Relaxed structures from a DFT study of these cases:
- Ti (P63/mmc)
- pseudomorphic Ti on bare cubic TaN(100)

They can include metastable forms and reference structures, such as a clean host or a free molecule. Learned potentials proposed many of the starting structures, and made any amorphous part.

Whole layers (N3Ta3Ti, net moment 0.9 μB), relaxed in r2SCAN+rVV10 with the first 2 atoms held:
7
Lattice="3.1022 0 0 0 3.1022 0 0 0 26.5" pbc="T T F"
Ta 0 0 2
N 1.551 1.551 2
Ta 1.551 1.551 4.121
N 0 0 4.23
N 1.551 1.551 6.318
Ta 0 0 6.564
Ti 1.551 1.551 8.405

Whole layers (N3Ta3Ti, net moment 2.2 μB), relaxed in r2SCAN+rVV10 with the first 2 atoms held:
7
Lattice="3.1022 0 0 0 3.1022 0 0 0 26.5" pbc="T T F"
Ta 0 0 2
N 1.551 1.551 2
Ta 1.551 1.551 4.149
N 0 0 4.229
N 1.551 1.551 6.3
Ta 0 0 6.824
Ti 0 0 9.415

Whole layers (N3Ta3Ti, net moment 1.3 μB), relaxed in r2SCAN+rVV10 with the first 2 atoms held:
7
Lattice="3.1022 0 0 0 3.1022 0 0 0 26.5" pbc="T T F"
Ta 0 0 2
N 1.551 1.551 2
N 0 0 4.026
Ta 1.551 1.551 4.296
Ta 0 0 6.415
N 1.551 1.551 7.235
Ti 0 1.551 8.647

Whole layers (N3Ta3Ti, net moment 0.5 μB), relaxed in PBEsol with the first 2 atoms held:
7
Lattice="3.1022 0 0 0 3.1022 0 0 0 26.5" pbc="T T F"
Ta 0 0 2
N 1.551 1.551 2
Ta 1.551 1.551 4.128
N 0 0 4.193
N 1.551 1.551 6.312
Ta 0 0 6.479
Ti 1.551 1.551 8.344

Whole layers (N3Ta3Ti, net moment 0.4 μB), relaxed in rev-vdW-DF2 with the first 2 atoms held:
7
Lattice="3.1022 0 0 0 3.1022 0 0 0 26.5" pbc="T T F"
Ta 0 0 2
N 1.551 1.551 2
Ta 1.551 1.551 4.142
N 0 0 4.236
N 1.551 1.551 6.352
Ta 0 0 6.565
Ti 1.551 1.551 8.432

Whole layers (N3Ta3Ti, net moment 0.4 μB), relaxed in RPBE with the first 2 atoms held:
7
Lattice="3.1022 0 0 0 3.1022 0 0 0 26.5" pbc="T T F"
Ta 0 0 2
N 1.551 1.551 2
Ta 1.551 1.551 4.154
N 0 0 4.278
N 1.551 1.551 6.408
Ta 0 0 6.655
Ti 1.551 1.551 8.544

Whole layers (N3Ta3Ti2, net moment 0.1 μB), relaxed in r2SCAN+rVV10 with the first 2 atoms held:
8
Lattice="3.1022 0 0 0 3.1022 0 0 0 26.5" pbc="T T F"
Ta 0 0 2
N 1.551 1.551 2
Ta 1.551 1.551 4.126
N 0 0 4.234
N 1.551 1.551 6.305
Ta 0 0 6.612
Ti 1.551 1.551 8.458
Ti 0 0 10.04

Whole layers (N3Ta3Ti2, net moment 1.7 μB), relaxed in r2SCAN+rVV10 with the first 2 atoms held:
8
Lattice="3.1022 0 0 0 3.1022 0 0 0 26.5" pbc="T T F"
Ta 0 0 2
N 1.551 1.551 2
N 0 0 4.037
Ta 1.551 1.551 4.258
Ta 0 0 6.345
N 1.551 1.551 7.172
Ti 0 1.551 8.698
Ti 1.551 0 10.697

Whole layers (N3Ta3Ti2, net moment 0.9 μB), relaxed in r2SCAN+rVV10 with the first 2 atoms held:
8
Lattice="3.1022 0 0 0 3.1022 0 0 0 26.5" pbc="T T F"
Ta 0 0 2
N 1.551 1.551 2
Ta 1.551 1.551 4.145
N 0 0 4.249
N 1.551 1.551 6.319
Ta 0 0 6.715
Ti 0 0 9.498
Ti 1.551 1.551 11.273

Whole layers (N3Ta3Ti2), relaxed in PBEsol with the first 2 atoms held:
8
Lattice="3.1022 0 0 0 3.1022 0 0 0 26.5" pbc="T T F"
Ta 0 0 2
N 1.551 1.551 2
Ta 1.551 1.551 4.14
N 0 0 4.183
N 1.551 1.551 6.297
Ta 0 0 6.498
Ti 1.551 1.551 8.383
Ti 0 0 9.934

Whole layers (N3Ta3Ti2), relaxed in rev-vdW-DF2 with the first 2 atoms held:
8
Lattice="3.1022 0 0 0 3.1022 0 0 0 26.5" pbc="T T F"
Ta 0 0 2
N 1.551 1.551 2
N 0 0 4.227
Ta 1.551 1.551 4.151
N 1.551 1.551 6.334
Ta 0 0 6.591
Ti 1.551 1.551 8.469
Ti 0 0 10.048

Whole layers (N3Ta3Ti2), relaxed in RPBE with the first 2 atoms held:
8
Lattice="3.1022 0 0 0 3.1022 0 0 0 26.5" pbc="T T F"
Ta 0 0 2
N 1.551 1.551 2
Ta 1.551 1.551 4.16
N 0 0 4.277
N 1.551 1.551 6.392
Ta 0 0 6.696
Ti 1.551 1.551 8.605
Ti 0 0 10.262

Whole layers (N3Ta3Ti3), relaxed in PBEsol with the first 2 atoms held:
9
Lattice="3.1022 0 0 0 3.1022 0 0 0 26.5" pbc="T T F"
Ta 0 0 2
N 1.551 1.551 2
Ta 1.551 1.551 4.149
N 3.102 3.102 4.17
N 1.55 1.55 6.313
Ta 3.101 3.101 6.464
Ti 1.55 1.55 8.386
Ti 3.102 3.102 10.04
Ti 1.551 1.551 11.635

Whole layers (N3Ta3Ti3), relaxed in rev-vdW-DF2 with the first 2 atoms held:
9
Lattice="3.1022 0 0 0 3.1022 0 0 0 26.5" pbc="T T F"
Ta 0 0 2
N 1.551 1.551 2
N 0.001 0.001 4.219
Ta 1.552 1.552 4.156
N 1.552 1.552 6.347
Ta 0.001 0.001 6.563
Ti 1.553 1.553 8.47
Ti 0.002 0.002 10.159
Ti 1.553 1.553 11.783

Whole layers (N3Ta3Ti3, net moment 1 μB), relaxed in RPBE with the first 2 atoms held:
9
Lattice="3.1022 0 0 0 3.1022 0 0 0 26.5" pbc="T T F"
Ta 0 0 2
N 1.551 1.551 2
Ta 1.165 1.165 4.261
N 2.701 2.701 4.755
N 1.158 1.158 6.63
Ta 2.717 2.717 6.964
Ti 1.153 1.153 8.925
Ti 2.703 2.703 10.75
Ti 1.152 1.152 12.486

Whole layers (N3Ta3Ti3, net moment 2.3 μB), relaxed in r2SCAN+rVV10 with the first 2 atoms held:
9
Lattice="3.1022 0 0 0 3.1022 0 0 0 26.5" pbc="T T F"
Ta 0 0 2
N 1.551 1.551 2
Ta 1.551 1.551 4.126
N 0 0 4.235
N 1.552 1.552 6.307
Ta 0.001 0.001 6.612
Ti 1.552 1.552 8.451
Ti 0.001 0.001 10.169
Ti 1.552 1.552 11.823

Whole layers (N3Ta3Ti3, net moment 2.1 μB), relaxed in r2SCAN+rVV10 with the first 2 atoms held:
9
Lattice="3.1022 0 0 0 3.1022 0 0 0 26.5" pbc="T T F"
Ta 0 0 2
N 1.551 1.551 2
Ta 1.177 1.177 4.098
N 2.715 2.715 4.362
N 1.183 1.183 6.321
Ta 2.749 2.749 6.657
Ti 1.175 1.175 8.509
Ti 2.719 2.719 10.243
Ti 1.168 1.168 11.902
